Relaxed point defects in Cd2Se2Cu3Al3Te6 (P2)

Each is one defect in a periodic cell, named by the atoms that it adds and removes. Nearby atoms may have rearranged, and its site needn't be the most stable one. Unless it was free, the lattice is the bulk crystal's, which may come from another functional.

One interstitial H atom (Al12Cd8Cu12HSe8Te24, charge +1), loosely relaxed in r2SCAN:
65
Lattice="12.1103 0 0.062 6.0566 0 -12.0782 6.0552 12.0911 0.031" pbc="T T T"
Se 7.836 1.339 -10.872
Se 13.646 1.554 -10.579
Te 10.605 4.292 -10.53
Te 16.632 4.273 -10.512
Te 13.697 7.26 -10.529
Te 19.736 7.277 -10.506
Te 10.555 10.23 -10.541
Te 16.63 10.244 -10.546
H 6.984 2.367 -10.106
Cu 12.13 2.835 -9.067
Cu 9.082 5.78 -9.088
Cu 15.146 5.767 -9.014
Al 12.12 8.758 -9.035
Al 18.164 8.776 -8.999
Cd 21.124 12.037 -9.003
Cd 15.223 11.976 -8.876
Cu 17.752 3.089 -8.596
Te 7.593 4.289 -7.605
Te 13.631 4.282 -7.563
Te 10.54 7.25 -7.552
Se 10.595 1.59 -7.517
Te 16.597 7.263 -7.511
Te 13.627 10.224 -7.46
Se 16.505 1.481 -7.377
Te 19.698 10.224 -7.445
Al 9.088 2.781 -6.023
Al 6.041 5.78 -6.04
Al 12.104 5.776 -6.015
Cu 9.081 8.73 -6.036
Cu 15.14 8.745 -5.989
Cd 12.1 12.04 -5.953
Cd 18.152 12.052 -5.974
Al 15.068 2.799 -5.936
Se 7.607 1.557 -4.556
Se 13.608 1.546 -4.476
Te 4.519 4.29 -4.488
Te 10.57 4.294 -4.463
Te 7.622 7.253 -4.521
Te 13.67 7.266 -4.488
Te 10.554 10.206 -4.516
Te 16.621 10.233 -4.492
Cu 6.081 2.838 -3.061
Cu 12.091 2.834 -2.997
Cu 9.083 5.792 -2.998
Cu 15.146 5.806 -2.977
Al 6.06 8.769 -3.03
Al 12.115 8.771 -2.975
Cd 9.064 12.041 -3.023
Cd 15.113 12.042 -2.984
Se 4.579 1.533 -1.577
Te 7.585 4.289 -1.556
Se 10.542 1.577 -1.495
Te 13.631 4.301 -1.548
Te 4.501 7.273 -1.513
Te 10.554 7.255 -1.476
Te 7.623 10.209 -1.48
Te 13.666 10.227 -1.435
Al 3.178 2.878 -0.174
Cd 18.01 11.938 -0.079
Al 9.053 2.773 0.008
Al 6.078 5.793 0.001
Al 12.136 5.787 0.044
Cu 9.101 8.743 0.043
Cd 12.117 12.046 0.031
Cu 15.153 8.754 0.066

One interstitial H atom (Al12Cd8Cu12HSe8Te24, charge -1), loosely relaxed in r2SCAN:
65
Lattice="12.1103 0 0.062 6.0566 0 -12.0782 6.0552 12.0911 0.031" pbc="T T T"
Al 9.115 2.774 -12.052
Al 18.117 5.656 -11.957
Al 12.144 5.758 -12.018
Cu 15.198 8.728 -11.988
Cu 21.201 8.699 -11.95
Cd 12.162 12.024 -12.033
Se 7.639 1.546 -10.564
Te 16.513 4.095 -10.598
Te 16.706 10.261 -10.557
Te 10.604 4.271 -10.459
Te 19.707 7.206 -10.467
Te 13.703 7.255 -10.483
Te 10.578 10.229 -10.53
Se 13.596 1.568 -10.288
Cu 6.013 2.852 -9.107
Cu 15.195 5.686 -9.067
Cu 9.082 5.76 -9.009
Al 12.133 8.771 -8.995
Al 18.173 8.762 -8.987
Cd 15.173 12.02 -9.029
Cu 12.037 2.831 -8.862
Cd 21.2 12.03 -8.906
Te 7.577 4.243 -7.571
Se 4.563 1.537 -7.5
Te 13.661 4.288 -7.514
Te 10.564 7.246 -7.503
Te 16.604 7.22 -7.518
Te 13.687 10.23 -7.459
Se 10.543 1.509 -7.43
Te 19.716 10.194 -7.407
Al 9.069 2.763 -5.968
Al 15.171 2.766 -5.983
Al 6.062 5.755 -6.029
Al 12.131 5.76 -5.966
Cu 9.109 8.731 -5.978
Cu 15.175 8.72 -5.978
Cd 12.145 12.047 -5.948
Cd 18.162 12.011 -5.916
Se 7.616 1.543 -4.469
Se 13.712 1.513 -4.508
Te 4.533 4.279 -4.47
Te 7.628 7.24 -4.489
Te 10.601 10.21 -4.472
Te 10.612 4.259 -4.423
Te 13.693 7.254 -4.448
Te 16.608 10.214 -4.424
Cu 12.235 2.826 -3.007
Cu 6.059 2.864 -2.978
Cu 9.115 5.782 -2.979
Al 6.077 8.764 -2.98
Cu 15.172 5.793 -2.935
Al 12.134 8.736 -2.922
Cd 9.113 12.036 -2.941
Cd 9.106 0 -2.848
Se 10.79 1.535 -1.5
Se 4.538 1.557 -1.46
Te 7.587 4.322 -1.525
Te 13.687 4.294 -1.469
Te 4.525 7.254 -1.466
Te 10.574 7.22 -1.437
Te 7.649 10.19 -1.43
Te 13.682 10.161 -1.398
H 7.911 1.291 -1.062
Al 8.794 2.344 -0.216
Cd 6.232 0.073 0.02

One interstitial H atom (Al12Cd8Cu12HSe8Te24, atomic moments summing to 0.6 μB), loosely relaxed in r2SCAN:
65
Lattice="12.1103 0 0.062 6.0566 0 -12.0782 6.0552 12.0911 0.031" pbc="T T T"
Se 7.897 1.373 -10.929
Se 13.637 1.565 -10.586
Te 10.6 4.27 -10.568
Te 16.667 10.207 -10.566
Te 10.575 10.272 -10.576
Te 16.626 4.286 -10.468
Te 13.68 7.279 -10.538
Te 19.752 7.264 -10.517
H 6.601 2.019 -9.437
Cu 12.109 2.841 -9.059
Cu 9.081 5.749 -9.101
Cu 15.126 5.79 -9.015
Al 12.11 8.792 -9.048
Al 18.188 8.764 -9.009
Cd 15.189 12.027 -9.048
Cd 21.136 12.054 -9.023
Cu 17.783 2.953 -8.581
Se 10.575 1.57 -7.551
Te 7.562 4.318 -7.591
Te 13.62 4.29 -7.557
Te 10.537 7.256 -7.576
Te 16.592 7.282 -7.516
Te 19.708 10.236 -7.461
Te 13.654 10.267 -7.517
Se 16.423 1.477 -7.307
Al 9.092 2.798 -6.068
Al 6.042 5.805 -6.039
Al 12.097 5.793 -6.024
Cu 9.089 8.738 -6.048
Cu 15.125 8.78 -6.012
Cd 12.109 12.048 -5.996
Cd 18.144 12.066 -5.995
Al 15.021 2.808 -5.888
Se 7.634 1.553 -4.596
Te 4.519 4.312 -4.492
Te 10.572 4.296 -4.481
Te 7.621 7.274 -4.518
Te 13.677 7.277 -4.503
Te 10.577 10.207 -4.533
Te 16.62 10.243 -4.497
Se 13.568 1.543 -4.437
Cu 6.145 2.864 -3.129
Cu 12.064 2.848 -2.96
Cu 9.093 5.801 -3.014
Cu 15.134 5.813 -2.974
Al 6.063 8.783 -3.028
Al 12.124 8.771 -2.98
Cd 9.087 12.041 -3.021
Cd 15.13 12.066 -2.978
Se 4.67 1.544 -1.674
Te 7.599 4.303 -1.558
Se 10.544 1.572 -1.461
Te 13.655 4.285 -1.54
Te 10.581 7.238 -1.483
Te 4.502 7.281 -1.518
Te 7.63 10.206 -1.494
Te 13.682 10.231 -1.452
Al 3.199 2.769 -0.204
Al 9.07 2.799 0.03
Al 6.071 5.789 -0.001
Cu 9.109 8.728 0.02
Cd 18.153 12.032 -0.013
Cd 12.11 12.055 0.005
Al 12.142 5.744 0.058
Cu 15.16 8.766 0.067
